Relaxed point defects in Ag2HgSiSe2S2 (C2)

Each is one defect in a periodic cell, named by the atoms that it adds and removes. Nearby atoms may have rearranged, and its site needn't be the most stable one. Unless it was free, the lattice is the bulk crystal's, which may come from another functional.

One interstitial Hg atom (Ag12Hg7S12Se12Si6, charge +1, atomic moments summing to 0.7 μB), relaxed in r2SCAN:
49
Lattice="4.0123 -8.5282 5.2015 4.0123 8.5282 5.2015 -4.9824 0 10.3039" pbc="T T T"
S 0.485 1.467 1.776
Ag 1.297 -2.99 3.617
Ag 1.474 2.627 3.737
Se -0.139 -0.799 4.217
Hg 4.035 -5.099 5.23
Se 2.008 1.393 6.001
Se 1.871 -3.916 6.076
Ag -0.107 -0.08 6.902
S -2.173 1.289 7.072
S 4.421 4.03 7.07
S 4.466 -1.656 7.267
Si 2.773 2.797 7.613
Si 2.871 -8.197 7.687
Si 2.713 -2.707 7.842
S 0.986 3.85 8.085
S 1.03 -1.59 8.509
Ag 5.514 -0.058 8.901
Ag -1.056 2.564 8.906
Ag -0.957 -3.062 8.964
Hg 2.065 5.875 9.184
Se -2.935 -1.166 9.385
Se 3.55 -4.079 9.479
Se 3.521 1.638 9.454
Hg 1.454 -5.395 10.327
Hg 1.451 0.287 10.353
Se -0.597 -4.128 11.338
Se 6.018 -1.145 11.325
Se -0.605 1.607 11.331
Hg 0.571 5.712 11.475
Ag 3.98 -2.876 11.813
Ag 4.091 2.71 11.803
Ag -2.561 -0.193 11.855
S 1.923 -1.532 12.255
S 1.947 3.9 12.547
Si 0.288 -2.714 12.918
Si 0.139 -8.221 13.073
Si 0.222 2.781 13.129
S -1.468 -1.693 13.538
S 5.121 1.3 13.595
S -1.4 4.021 13.739
Ag 3.226 -0.301 13.999
Se 1.217 -3.939 14.637
Se 1.076 1.391 14.699
Hg -0.948 -0.1 15.512
Hg -0.93 5.971 15.551
Se 2.976 -0.818 16.639
Ag 1.445 2.501 17.041
Ag 1.516 -3.167 17.163
S 2.554 1.474 19.009

One interstitial Si atom (Ag12Hg6S12Se12Si7, charge +4), loosely relaxed in r2SCAN:
49
Lattice="4.0123 -8.5282 5.2015 4.0123 8.5282 5.2015 -4.9824 0 10.3039" pbc="T T T"
S 0.45 1.231 1.88
Ag 1.672 2.636 3.492
Ag 1.706 -3.383 3.776
Se -0.692 -1.146 4.432
Se 1.998 1.686 5.972
Se 1.913 -4.163 6.215
S -2.152 1.237 6.927
S 4.548 -1.62 7.003
Ag 0.193 0.14 7.044
S 4.439 4.226 7.123
Si 2.837 -8.459 7.663
Si 2.861 -2.673 7.718
Si 2.828 2.965 7.668
S 1.049 4.13 8.097
S 1.22 -1.555 8.483
Ag 5.485 -0.178 8.763
Ag -0.849 2.662 8.841
Ag -0.85 -2.825 9.003
Se 3.779 -4.032 9.357
Se 3.616 1.686 9.424
Se -2.867 -1.152 9.481
Hg 1.507 0.405 10.334
Hg 1.52 4.806 10.347
Si 1.518 -8.485 10.351
Hg 1.529 -4.474 10.351
Se 5.928 -1.17 11.226
Se -0.581 1.683 11.288
Se -0.723 -4.065 11.354
Ag 3.886 -2.805 11.727
Ag 3.874 2.671 11.868
Ag -2.472 -0.171 11.958
S 1.806 -1.55 12.212
S 1.982 4.15 12.601
Si 0.208 -8.456 13.042
Si 0.181 -2.682 12.982
Si 0.218 2.97 13.033
S -1.398 4.226 13.582
S -1.513 -1.632 13.691
Ag 2.844 0.135 13.651
S 5.188 1.23 13.772
Se 1.128 -4.157 14.499
Se 1.06 1.698 14.731
Hg -0.977 -5.376 15.493
Hg -0.964 0.202 15.486
Hg -0.959 6.012 15.495
Se 3.73 -1.145 16.276
Ag 1.341 -3.362 16.935
Ag 1.356 2.622 17.226
S 2.581 1.213 18.834

S in place of one Ag atom (Ag11Hg6S13Se12Si6, charge +1), loosely relaxed in r2SCAN:
48
Lattice="4.0123 -8.5282 5.2015 4.0123 8.5282 5.2015 -4.9824 0 10.3039" pbc="T T T"
S 0.291 1.177 1.657
Ag 1.487 2.497 3.464
Ag 1.761 -2.945 3.633
Se -0.363 -1.234 4.226
Hg 3.484 5.516 5.235
Se 1.852 -4.014 6.126
Se 1.976 1.671 6.058
Ag 0.06 -0.192 6.678
S 4.456 -1.574 7.073
S -1.988 1.268 7.148
S 4.439 4.159 7.214
Si 2.794 -2.679 7.778
Si 2.786 2.951 7.814
S 1.147 -1.54 8.49
S 1.079 4.037 8.483
Ag 5.579 -0.134 8.766
Ag -1.035 -2.782 9.016
Ag -0.865 2.451 9.043
Se 3.69 -4.128 9.363
Se -3.361 -1.241 9.467
Se 3.678 1.662 9.486
Hg 1.577 5.894 10.323
Hg 1.626 -5.376 10.445
Hg 1.636 0.293 10.444
Se 5.796 -1.205 11.246
Se -0.429 -3.98 11.287
Se -0.429 1.555 11.441
S -3.228 -0.173 11.484
Ag 4.033 -3.24 11.829
Ag 3.901 2.662 11.958
S 2.164 -1.579 12.299
S 2.009 4.278 12.42
Si 0.243 -8.269 12.874
Si 0.451 -2.628 12.957
Si 6.679 -0.004 12.982
Si 0.384 3.01 12.98
S -1.222 -1.496 13.524
S -1.457 4.018 13.485
S 5.174 1.304 13.655
Ag 3.048 -0.047 14.058
Se 1.279 -4.058 14.575
Se 1.179 1.758 14.738
Hg -1.048 -4.907 15.228
Hg -0.951 0.296 15.401
Se 3.533 -1.189 16.459
Ag 1.543 -2.964 16.977
Ag 1.575 2.861 17.123
S 2.622 1.366 18.821

S in place of one Si atom (Ag12Hg6S13Se12Si5, charge +2), relaxed in r2SCAN:
48
Lattice="4.0123 -8.5282 5.2015 4.0123 8.5282 5.2015 -4.9824 0 10.3039" pbc="T T T"
S 0.314 1.333 1.924
Ag 1.639 -3.23 3.699
Ag 1.612 2.507 3.696
Se -0.222 -1.345 4.23
Hg 3.87 5.981 5.085
Hg 3.969 0.328 5.174
Se 1.847 -4.077 6.173
Se 1.883 1.618 6.153
Ag -0.037 -0.388 6.614
S 4.436 -1.566 7.056
S -1.982 1.244 7.104
S 4.404 4.157 7.062
S 2.778 -8.313 7.781
Si 2.773 -2.651 7.773
Si 2.77 3.003 7.779
S 1.102 -1.58 8.5
S 1.116 4.136 8.493
Ag -1.052 -2.913 8.841
Ag -0.983 2.78 8.827
Ag 5.576 -0.373 8.946
Se 3.709 -4.056 9.395
Se 3.663 1.631 9.412
Se -3.002 -1.161 9.463
Hg 1.566 0.331 10.352
Hg 1.646 5.968 10.427
Hg 1.726 -5.205 10.702
Se -0.54 1.647 11.235
Se -0.507 -3.973 11.254
Se 5.752 -1.363 11.319
Ag 3.889 -3.219 11.869
Ag -2.566 -0.023 11.875
Ag 3.921 2.477 11.887
S 2.009 -1.519 12.285
S 2.003 4.085 12.306
Si 0.283 -8.353 12.923
Si 0.282 -2.585 12.925
Si 0.283 2.986 12.925
S -1.442 4.086 13.536
S -1.456 -1.532 13.571
S 5.233 1.318 13.658
Ag 3.092 0.001 13.99
Se 1.072 -3.966 14.6
Se 1.094 1.673 14.642
Hg -1.167 -5.194 15.132
Se 3.557 -1.164 16.391
Ag 1.593 -2.904 17.015
Ag 1.519 2.806 17.061
S 2.546 1.242 18.749

S in place of one Si atom (Ag12Hg6S13Se12Si5, charge +1, atomic moments summing to 0.7 μB), relaxed in r2SCAN:
48
Lattice="4.0123 -8.5282 5.2015 4.0123 8.5282 5.2015 -4.9824 0 10.3039" pbc="T T T"
S 0.336 1.421 1.919
Ag 1.647 -3.254 3.69
Ag 1.656 2.523 3.715
Se -0.126 -1.377 4.384
Hg 3.911 0.333 5.14
Hg 3.821 6.051 5.086
Se 1.844 -4.097 6.171
Se 1.853 1.619 6.175
Ag -0.023 -0.394 6.745
S 4.402 -1.595 6.994
S 4.398 4.161 7.042
S -1.991 1.248 7.107
S 2.773 -8.238 7.774
Si 2.775 -2.692 7.775
Si 2.77 3.017 7.775
S 1.128 4.144 8.513
S 1.142 -1.615 8.575
Ag -1.041 -2.912 8.842
Ag 5.557 -0.379 8.84
Ag -0.967 2.776 8.822
Se 3.711 -4.084 9.393
Se 3.687 1.637 9.389
Se -3.003 -1.164 9.461
Hg 1.626 0.333 10.391
Hg 1.708 6.042 10.427
Hg 1.692 -5.267 10.596
Se -0.505 -4.001 11.25
Se 5.681 -1.372 11.202
Se -0.519 1.634 11.234
Ag 3.893 -3.246 11.87
Ag -2.583 -0.005 11.871
Ag 3.865 2.528 11.853
S 2.016 -1.546 12.311
S 1.971 4.111 12.309
Si 0.282 -8.354 12.924
Si 0.282 -2.617 12.924
Si 0.279 2.987 12.927
S -1.458 -1.552 13.539
S -1.425 4.101 13.541
S 5.187 1.405 13.625
Ag 3.109 0.001 13.997
Se 1.07 -3.988 14.607
Se 1.075 1.654 14.637
Hg -1.135 -5.253 15.225
Se 3.562 -1.172 16.396
Ag 1.584 -2.905 17.022
Ag 1.504 2.794 17.06
S 2.55 1.244 18.746

Se in place of one Ag atom (Ag11Hg6S12Se13Si6, charge +1), relaxed in r2SCAN:
48
Lattice="4.0123 -8.5282 5.2015 4.0123 8.5282 5.2015 -4.9824 0 10.3039" pbc="T T T"
S 0.266 1.23 1.724
Ag 1.493 2.509 3.521
Ag 1.734 -2.976 3.64
Se -0.38 -1.243 4.235
Hg 3.449 5.546 5.234
Se 1.86 -4.018 6.135
Se 1.966 1.661 6.079
Ag 0.04 -0.213 6.673
S 4.469 -1.578 7.064
S -1.989 1.275 7.128
S 4.43 4.161 7.193
Si 2.802 -2.672 7.778
Si 2.785 2.958 7.816
S 1.163 -1.523 8.486
S 1.076 4.035 8.491
Ag 5.595 -0.146 8.753
Ag -1 -2.776 8.988
Ag -0.874 2.448 9.031
Se -3.35 -1.332 9.347
Se 3.689 -4.103 9.381
Se 3.698 1.665 9.475
Hg 1.559 5.897 10.329
Hg 1.622 -5.363 10.435
Hg 1.649 0.317 10.438
Se -0.439 -3.974 11.277
Se 5.787 -1.17 11.26
Se -0.415 1.574 11.438
Se -3.161 -0.283 11.524
Ag 4.043 -3.215 11.853
Ag 3.913 2.651 11.947
S 2.143 -1.579 12.285
S 2.023 4.27 12.408
Si 0.25 -8.277 12.847
Si 0.441 -2.636 12.951
Si 6.673 0.024 13.007
Si 0.39 3.026 12.981
S -1.454 4.026 13.49
S -1.224 -1.516 13.575
S 5.147 1.309 13.677
Ag 3.02 -0.042 14.03
Se 1.273 -4.064 14.567
Se 1.18 1.767 14.737
Hg -1.049 -4.934 15.229
Hg -0.936 0.326 15.439
Se 3.513 -1.177 16.423
Ag 1.556 -2.976 16.969
Ag 1.576 2.864 17.132
S 2.632 1.355 18.815

Se in place of one Si atom (Ag12Hg6S12Se13Si5, charge +2), loosely relaxed in r2SCAN:
48
Lattice="4.0123 -8.5282 5.2015 4.0123 8.5282 5.2015 -4.9824 0 10.3039" pbc="T T T"
S 0.58 1.4 1.886
Ag 1.628 -3.298 3.736
Ag 1.661 2.532 3.751
Se -0.15 -1.408 4.302
Hg 3.876 6.005 5.049
Hg 3.902 0.308 5.148
Se 1.908 -4.115 6.189
Se 1.863 1.643 6.178
Ag -0.115 -0.311 6.675
S 4.411 -1.528 7.068
S -2.012 1.291 7.078
S 4.403 4.19 7.051
Se 2.775 -8.317 7.774
Si 2.776 -2.658 7.778
Si 2.768 3.045 7.777
S 1.116 -1.557 8.488
S 1.114 4.166 8.497
Ag -1.004 -2.872 8.848
Ag -0.961 2.747 8.806
Ag 5.648 -0.282 8.875
Se 3.665 -4.08 9.394
Se -2.985 -1.161 9.446
Se 3.686 1.669 9.394
Hg 1.621 0.315 10.342
Hg 1.536 -5.308 10.394
Hg 1.657 5.99 10.433
Se 5.716 -1.396 11.243
Se -0.479 1.658 11.219
Se -0.548 -3.997 11.253
Ag 3.879 -3.234 11.849
Ag -2.408 -0.091 11.841
Ag 3.855 2.525 11.838
S 1.989 -1.563 12.266
S 1.994 4.124 12.336
Si 0.291 -8.341 12.917
Si 0.281 -2.645 12.929
Si 0.282 3.003 12.931
S -1.442 4.112 13.516
S -1.457 -1.599 13.59
S 4.955 1.385 13.68
Ag 2.939 -0.104 14.049
Se 1.129 -3.971 14.616
Se 1.039 1.678 14.663
Hg -0.958 -5.308 15.42
Se 3.553 -1.183 16.416
Ag 1.526 -2.848 17.044
Ag 1.481 2.78 17.081
S 2.589 1.29 18.76

Se in place of one Si atom (Ag12Hg6S12Se13Si5, charge +1, atomic moments summing to 0.7 μB), relaxed in r2SCAN:
48
Lattice="4.0123 -8.5282 5.2015 4.0123 8.5282 5.2015 -4.9824 0 10.3039" pbc="T T T"
S 0.638 1.374 1.829
Ag 1.637 -3.281 3.727
Ag 1.645 2.55 3.725
Se -0.161 -1.37 4.338
Hg 3.88 6.032 5.076
Hg 3.876 0.327 5.15
Se 1.909 -4.122 6.181
Se 1.838 1.652 6.177
Ag -0.085 -0.342 6.721
S 4.403 -1.552 7.043
S -2.016 1.276 7.067
S 4.398 4.191 7.05
Se 2.78 -8.274 7.784
Si 2.775 -2.681 7.781
Si 2.768 3.04 7.772
S 1.128 -1.573 8.522
S 1.122 4.169 8.499
Ag -0.999 -2.904 8.848
Ag 5.618 -0.321 8.844
Ag -0.96 2.759 8.772
Se 3.652 -4.094 9.398
Se -2.976 -1.165 9.429
Se 3.701 1.671 9.382
Hg 1.525 -5.341 10.374
Hg 1.651 0.329 10.364
Hg 1.656 6.017 10.423
Se 5.736 -1.333 11.244
Se -0.471 1.683 11.202
Se -0.55 -4.004 11.258
Ag -2.347 -0.113 11.813
Ag 3.861 2.561 11.838
Ag 3.9 -3.231 11.852
S 1.988 -1.567 12.268
S 1.973 4.14 12.325
Si 0.286 -8.334 12.92
Si 0.284 -2.656 12.926
Si 0.276 3.013 12.93
S -1.437 4.126 13.532
S -1.439 -1.592 13.591
S 4.887 1.364 13.704
Ag 2.88 -0.112 14.079
Se 1.128 -3.981 14.607
Se 1.022 1.699 14.67
Hg -0.96 -5.33 15.432
Se 3.543 -1.185 16.43
Ag 1.534 -2.888 17.032
Ag 1.488 2.783 17.108
S 2.583 1.275 18.775

Ag in place of one S atom (Ag13Hg6S11Se12Si6, charge +1), loosely relaxed in r2SCAN:
48
Lattice="4.0123 -8.5282 5.2015 4.0123 8.5282 5.2015 -4.9824 0 10.3039" pbc="T T T"
Ag 0.706 2.072 2.823
Ag 1.61 -2.94 3.643
Se -0.322 -1.139 4.3
Hg 3.802 5.618 5.089
Hg 3.953 0.318 5.261
Hg 4.163 -4.958 5.401
Ag 3.997 -7.784 5.717
Se 1.914 1.782 6.03
Se 1.885 -4.008 6.105
Ag 0.203 -0.131 6.764
S -1.962 1.201 7.129
S 4.429 -1.541 7.164
S 4.473 4.127 7.175
Si 2.827 -8.357 7.835
Si 2.764 -2.707 7.802
Si 2.775 2.989 7.785
S 1.125 4.174 8.443
S 1.09 -1.639 8.539
Ag -0.99 2.82 8.758
Ag 5.582 -0.084 8.91
Ag -1.069 -2.958 8.996
Se 3.691 -4.226 9.307
Se 3.633 1.701 9.495
Se -3.089 -1.206 9.553
Hg 1.595 5.972 10.348
Hg 1.606 -5.448 10.448
Hg 1.6 0.253 10.371
Se -0.491 1.684 11.174
Se -0.471 -4.087 11.316
Se 5.946 -1.237 11.357
Ag 3.976 -3.264 11.731
Ag -2.447 0.055 11.852
Ag 3.903 2.711 11.996
S 2.077 -1.622 12.223
S 1.885 4.195 12.379
Si 0.326 -8.416 12.926
Si 0.339 -2.646 12.916
Si 0.231 2.97 12.952
S -1.344 -1.498 13.539
S -1.628 3.83 13.57
S 5.135 1.283 13.655
Ag 3.061 -0.119 13.941
Se 1.09 1.607 14.606
Se 1.236 -3.854 14.678
Se 3.507 -1.173 16.419
Ag 1.491 2.696 16.998
Ag 1.626 -2.838 17.314
S 2.716 1.349 18.757

Ag in place of one S atom (Ag13Hg6S11Se12Si6, charge +3), loosely relaxed in r2SCAN:
48
Lattice="4.0123 -8.5282 5.2015 4.0123 8.5282 5.2015 -4.9824 0 10.3039" pbc="T T T"
Ag 1.657 -3.015 3.69
Se -0.337 -1.239 4.176
Ag 1.851 3.111 4.19
Hg 3.935 0.35 5.201
Hg 4.003 5.497 5.195
Ag 3.758 -8.152 5.77
Se 1.767 -4.072 6.164
Se 1.865 1.603 6.213
Ag -0.104 -0.337 6.644
S 4.362 -1.576 7.082
S -2.005 1.236 7.135
S 4.492 4.071 7.203
Si 2.701 -2.682 7.793
Si 2.774 2.97 7.846
S 1.043 -1.56 8.474
S 1.197 4.251 8.478
Ag -0.822 2.823 8.625
Ag 5.552 -0.173 8.765
Ag -1.106 -2.807 8.979
Se 3.527 -4.229 9.319
Se 3.652 1.622 9.476
Se -3.161 -1.147 9.558
Hg 1.594 0.231 10.361
Hg 1.514 -5.417 10.578
Hg 1.61 5.911 10.607
Se -0.419 1.786 11.094
Se 5.809 -1.428 11.221
Se -0.563 -4.003 11.256
Ag -1.993 -0.181 11.626
Ag 3.917 -3.365 11.765
Ag 3.909 2.49 11.924
S 2.067 -1.597 12.238
S 2.068 4.147 12.406
Si 0.26 -8.34 12.941
Si 0.334 -2.642 12.879
Si 0.315 3.017 12.884
Si 6.409 -0.226 13.054
S -1.367 4.263 13.295
S -1.342 -1.526 13.593
S 5.095 1.232 13.681
Ag 2.9 -0.012 13.981
Se 1.205 -4.007 14.533
Se 1.027 1.719 14.637
Hg -1.043 -4.773 15.387
Se 3.559 -1.09 16.377
Ag 1.515 -2.735 16.825
Ag 1.563 2.694 17.035
S 2.639 1.364 18.845

Ag in place of one S atom (Ag13Hg6S11Se12Si6, charge -1), relaxed in r2SCAN:
48
Lattice="4.0123 -8.5282 5.2015 4.0123 8.5282 5.2015 -4.9824 0 10.3039" pbc="T T T"
Ag 0.434 0.789 1.028
Ag 1.335 2.406 3.2
Ag 1.408 -3.039 3.704
Se -0.54 -1.283 4.251
Hg 3.938 0.263 5.144
Hg 3.8 5.871 5.19
Se 1.881 1.727 5.921
Se 2.034 -4.085 6.023
Ag 0.049 -0.152 6.582
S -2.114 1.179 7.044
S 4.482 4.084 7.051
S 4.309 -1.519 7.152
Si 2.64 -2.743 7.727
Si 2.764 2.998 7.673
S 0.975 -1.582 8.403
Ag -1.08 2.903 8.436
S 1.131 4.136 8.388
Ag 5.591 -0.212 8.904
Ag -1.135 -2.865 9.103
Se 3.516 -4.164 9.359
Se 3.636 1.69 9.35
Se -3.066 -1.073 9.673
Hg 1.393 -5.561 10.171
Hg 1.538 0.343 10.165
Hg 1.523 5.89 10.528
Se -0.416 1.958 11.052
Se -0.529 -4.124 11.324
Se 5.688 -1.4 11.285
Ag 3.726 -3.206 11.837
Ag 4.071 2.74 11.816
Ag -1.922 0.123 11.945
S 1.901 -1.413 12.07
S 2.046 4.16 12.456
Si 0.342 -2.622 12.855
Si 6.715 0.003 12.879
Si 0.209 -8.376 13.024
Si 0.333 3.01 12.973
S 4.973 1.132 13.539
S -1.432 -1.637 13.56
S -1.408 4.023 13.633
Ag 3.026 -0.38 14.08
Se 1.467 -3.604 14.529
Se 1.113 1.573 14.606
Hg -0.154 -5.103 16.178
Se 3.415 -1.244 16.584
Ag 1.501 2.523 17.114
Ag 1.424 -2.871 17.308
S 2.637 1.316 18.979

Ag in place of one S atom (Ag13Hg6S11Se12Si6, charge +2, atomic moments summing to 0.7 μB), relaxed in r2SCAN:
48
Lattice="4.0123 -8.5282 5.2015 4.0123 8.5282 5.2015 -4.9824 0 10.3039" pbc="T T T"
Ag 1.611 -3.053 3.652
Ag 1.786 3.031 4.121
Se -0.317 -1.202 4.159
Hg 3.951 -4.792 5.155
Hg 3.929 0.304 5.205
Hg 3.819 5.692 5.238
Ag 4.045 -7.752 5.834
Se 1.767 -4.035 6.158
Se 1.856 1.574 6.209
Ag -0.116 -0.381 6.657
S 4.371 -1.57 7.122
S -2.019 1.216 7.126
S 4.473 4.053 7.135
Si 2.704 -2.685 7.812
Si 2.783 2.956 7.824
S 1.048 -1.565 8.503
S 1.192 4.21 8.479
Ag -0.83 2.789 8.627
Ag -1.126 -2.82 8.941
Ag 5.604 -0.217 8.858
Se 3.511 -4.216 9.35
Se 3.654 1.611 9.469
Se -3.139 -1.166 9.558
Hg 1.45 -5.528 10.438
Hg 1.585 0.253 10.391
Hg 1.717 5.97 10.515
Se -0.469 1.766 11.136
Se -0.552 -4.036 11.227
Se 5.783 -1.352 11.282
Ag -2.188 -0.097 11.709
Ag 3.954 -3.324 11.776
Ag 3.921 2.498 11.927
S 2.039 -1.616 12.23
S 2.039 4.136 12.373
Si 0.261 -8.382 12.939
Si 0.308 -2.669 12.861
Si 6.695 0.049 12.923
Si 0.306 3.014 12.91
S -1.374 4.238 13.379
S -1.371 -1.56 13.566
S 5.072 1.192 13.671
Ag 2.948 -0.13 14.004
Se 1.187 -4.019 14.53
Se 1.035 1.648 14.613
Se 3.564 -1.169 16.405
Ag 1.505 -2.791 16.866
Ag 1.558 2.667 17.01
S 2.635 1.315 18.817

Ag in place of one Se atom (Ag13Hg6S12Se11Si6, charge +1), relaxed in r2SCAN:
48
Lattice="4.0123 -8.5282 5.2015 4.0123 8.5282 5.2015 -4.9824 0 10.3039" pbc="T T T"
S 0.409 1.407 1.938
Ag 1.621 -2.991 3.582
Ag 1.664 2.525 3.713
Se -0.386 -1.207 4.198
Hg 4.023 0.27 5.229
Se 1.926 -3.987 6.072
Se 1.914 1.642 6.127
Ag -0.023 -0.278 6.641
S 4.464 -1.602 7.121
S -1.996 1.238 7.1
S 4.485 4.117 7.077
Si 2.795 -8.347 7.769
Si 2.776 -2.72 7.809
Si 2.808 3.019 7.767
S 1.121 -1.532 8.438
S 1.118 4.116 8.448
Ag -0.987 -2.876 8.745
Ag 5.558 -0.084 8.725
Ag -0.941 2.691 8.819
Se -2.912 -1.14 9.449
Se 3.641 1.691 9.445
Ag 3.715 -4.069 9.635
Hg 1.517 0.368 10.274
Hg 1.422 -5.557 10.405
Hg 1.544 6 10.392
Se -0.517 -3.959 11.178
Se 5.994 -1.082 11.206
Se -0.55 1.672 11.247
Ag -2.542 -0.049 11.885
Ag 4.03 2.716 11.883
Ag 4.156 -2.71 12.182
S 1.999 -1.551 12.158
S 1.966 4.134 12.273
Si 0.282 -8.36 12.946
Si 0.334 -2.667 12.894
Si 0.289 3.003 12.927
S -1.343 -1.533 13.538
S 5.099 1.275 13.627
S -1.411 4.121 13.595
Ag 3.052 -0.199 13.971
Se 1.152 -4.003 14.571
Se 1.114 1.633 14.589
Hg -0.992 -5.293 15.419
Hg -0.94 5.944 15.516
Se 3.465 -1.159 16.452
Ag 1.546 -3.006 17.025
Ag 1.606 2.722 16.954
S 2.634 1.339 18.771

Ag in place of one Se atom (Ag13Hg6S12Se11Si6, charge +3), loosely relaxed in r2SCAN:
48
Lattice="4.0123 -8.5282 5.2015 4.0123 8.5282 5.2015 -4.9824 0 10.3039" pbc="T T T"
S 0.354 1.495 2.06
Ag 1.652 -3.035 3.454
Ag 1.731 2.562 3.792
Se -0.413 -1.294 4.184
Hg 3.998 6.011 5.398
Se 1.748 -4.139 5.945
Se 1.872 1.522 6.184
Ag 0.043 -0.562 6.637
S 4.417 4.058 7.049
S 4.471 -2.016 7.133
Si 2.444 -2.483 7.242
S -1.973 1.03 7.19
Si -3.767 0.023 7.834
Si 2.735 2.98 7.782
Si 2.759 -8.272 7.927
Ag 5.45 0.083 8.126
S 1.038 4.079 8.414
Ag -1.12 -2.829 8.641
S 1.143 -1.662 8.59
Ag -0.909 2.553 8.85
Ag 5.122 -2.682 9.439
Se 3.646 1.598 9.401
Se -2.947 -1.161 9.609
Hg 1.44 5.99 10.347
Hg 1.603 0.471 10.594
Hg 0.931 -5.845 10.907
Se -0.616 -3.895 11.142
Se 6.008 -0.781 11.144
Se -0.602 1.64 11.314
Ag 3.871 2.471 11.915
Ag -2.617 -0.007 12.07
Ag 4.407 -2.513 12.233
S 2.021 -1.656 12.164
S 1.946 4.117 12.195
Si 0.291 -2.684 12.907
Si 0.281 3.029 12.931
S -1.385 4.169 13.636
S -1.33 -1.522 13.658
S 5.074 1.363 13.775
Ag 3.072 -0.202 13.889
Se 1.097 -4.176 14.463
Se 1.211 1.671 14.563
Hg -0.975 0.564 15.367
Hg -1.003 -5.364 15.456
Se 3.414 -1.153 16.445
Ag 1.843 -3.283 16.751
Ag 1.588 2.68 16.99
S 2.623 1.271 18.79

Ag in place of one Se atom (Ag13Hg6S12Se11Si6, charge -1), loosely relaxed in r2SCAN:
48
Lattice="4.0123 -8.5282 5.2015 4.0123 8.5282 5.2015 -4.9824 0 10.3039" pbc="T T T"
S 0.291 1.311 1.808
Ag 1.807 2.325 3.43
Ag 1.528 -2.998 3.517
Se -0.396 -1.184 4.17
Hg 3.83 -5.33 5.03
Hg 3.867 0.415 5.173
Hg 3.901 5.884 5.31
Se 1.834 -3.946 5.978
Se 1.759 1.787 6.07
Ag -0.022 -0.276 6.623
S 4.441 -1.408 6.921
S 4.442 4.017 7.073
S -2.028 1.08 7.323
Si 2.936 -2.741 7.681
Si 2.655 -8.367 7.771
Si 2.731 2.993 7.802
S 1.17 -1.625 8.34
S 1.154 4.182 8.546
Ag 5.486 -0.251 8.841
Ag -0.916 -2.966 8.887
Ag -1.005 2.845 8.865
Ag 3.873 -4.244 9.292
Se 3.574 1.623 9.443
Se -3.024 -1.351 9.522
Hg 1.508 0.133 10.249
Hg 1.621 5.997 10.486
Hg 2.106 -5.12 11.114
Se -0.488 1.655 11.209
Se -0.523 -4.031 11.275
Se 5.828 -1.223 11.291
Ag -2.546 -0.004 11.81
Ag 3.922 -3.101 11.91
Ag 4.068 2.613 11.897
S 1.931 -1.517 12.322
S 2.014 4.116 12.314
Si 0.195 -2.632 12.904
Si 0.303 3.006 12.907
Si 0.25 -8.488 13.036
S -1.433 4.103 13.518
S -1.462 -1.472 13.551
S 5.144 1.352 13.742
Ag 3.073 -0.026 13.971
Se 1.009 -3.963 14.629
Se 1.059 1.678 14.61
Se 3.491 -1.178 16.44
Ag 1.504 -2.884 17.045
Ag 1.624 2.687 17.016
S 2.565 1.199 18.805

Ag in place of one Se atom (Ag13Hg6S12Se11Si6, charge -3), loosely relaxed in r2SCAN:
48
Lattice="4.0123 -8.5282 5.2015 4.0123 8.5282 5.2015 -4.9824 0 10.3039" pbc="T T T"
S 0.464 1.616 2.054
Ag 1.503 -2.79 3.255
Ag 1.997 2.445 3.885
Se -0.283 -0.949 4.245
Hg 2.315 5.121 5.242
Se 1.913 -3.856 5.726
Se 1.932 1.508 6.311
Ag -0.22 -0.317 6.847
S 4.478 -1.419 6.967
S 4.354 4.126 6.973
S -2.12 1.189 7.352
Si 2.887 -2.797 7.561
Si 2.745 -8.053 7.888
Si -3.768 0.023 7.891
Si 2.851 2.95 7.881
S 1.15 -1.71 8.34
S 1.25 4.149 8.62
S 1.194 -6.878 8.723
Ag -1.221 -2.625 8.891
Ag -0.991 2.896 8.861
Ag 5.635 -0.476 8.983
Ag 3.994 -4.055 9.225
Se 3.769 1.61 9.507
Se -3.428 -1.406 9.586
Hg 1.764 0.002 10.189
Hg 1.763 6.084 10.451
Hg 2.063 -5.128 10.732
Se -0.278 1.485 11.054
Se -0.513 -3.919 11.181
Se 5.79 -0.865 11.589
Ag -2.584 0.014 11.621
Ag 4.266 2.739 11.895
Ag 3.824 -3.459 11.974
S 2.157 4.145 12.245
S 2.06 -1.591 12.328
Si 0.464 2.926 12.691
Si 0.247 -2.623 12.857
S -1.233 4.001 13.219
S -1.358 -1.362 13.457
Ag 3.228 0.041 13.915
Se 1.24 1.768 14.525
Se 1.003 -3.948 14.602
Hg -1.073 -5.461 15.334
Hg -0.8 0.4 15.475
Se 3.573 -1.145 16.388
Ag 1.576 -2.824 17.036
Ag 1.58 2.876 17.038
S 2.516 1.226 18.714

Ag in place of one Se atom (Ag13Hg6S12Se11Si6, charge +2, atomic moments summing to 0.6 μB), loosely relaxed in r2SCAN:
48
Lattice="4.0123 -8.5282 5.2015 4.0123 8.5282 5.2015 -4.9824 0 10.3039" pbc="T T T"
S 0.403 1.547 2.105
Ag 1.686 -3.128 3.541
Ag 1.664 2.767 3.824
Se -0.402 -1.266 4.154
Hg 4.008 -5.313 5.228
Hg 3.671 5.969 5.251
Se 1.735 -4.138 5.999
Se 1.89 1.584 6.147
Ag 0.198 -0.576 6.585
S 4.324 -1.763 7.049
Si 2.302 -2.274 7.103
S 4.384 4.125 7.05
S -1.904 0.949 7.234
Si 2.753 2.993 7.788
Si 2.761 -8.184 7.934
Si -3.733 -0.026 7.858
Ag 5.576 0.054 8.28
S 1.035 4.076 8.401
S 1.041 -1.72 8.645
Ag -1.228 -2.901 8.718
Ag -0.955 2.596 8.864
Ag 5.054 -2.896 9.253
Se 3.657 1.589 9.385
Se -3.072 -1.258 9.651
Hg 1.452 5.965 10.293
Hg 1.661 0.303 10.512
Hg 1.008 -5.859 10.999
Se -0.582 -3.939 11.199
Se 5.928 -0.637 11.228
Se -0.508 1.551 11.254
Ag 3.903 2.398 11.904
Ag 4.484 -2.623 12.033
Ag -2.616 0.012 12.004
S 2.077 -1.692 12.224
S 2.018 4.076 12.151
Si 0.309 -2.677 12.927
Si 0.369 2.946 12.855
S -1.272 4.094 13.546
S -1.345 -1.522 13.61
Ag 3.145 -0.189 13.927
S 5.104 1.462 13.854
Se 1.115 -4.109 14.549
Se 1.248 1.649 14.57
Hg -0.972 0.556 15.331
Se 3.441 -1.207 16.473
Ag 1.629 -3.161 16.93
Ag 1.506 2.699 17.025
S 2.717 1.313 18.775
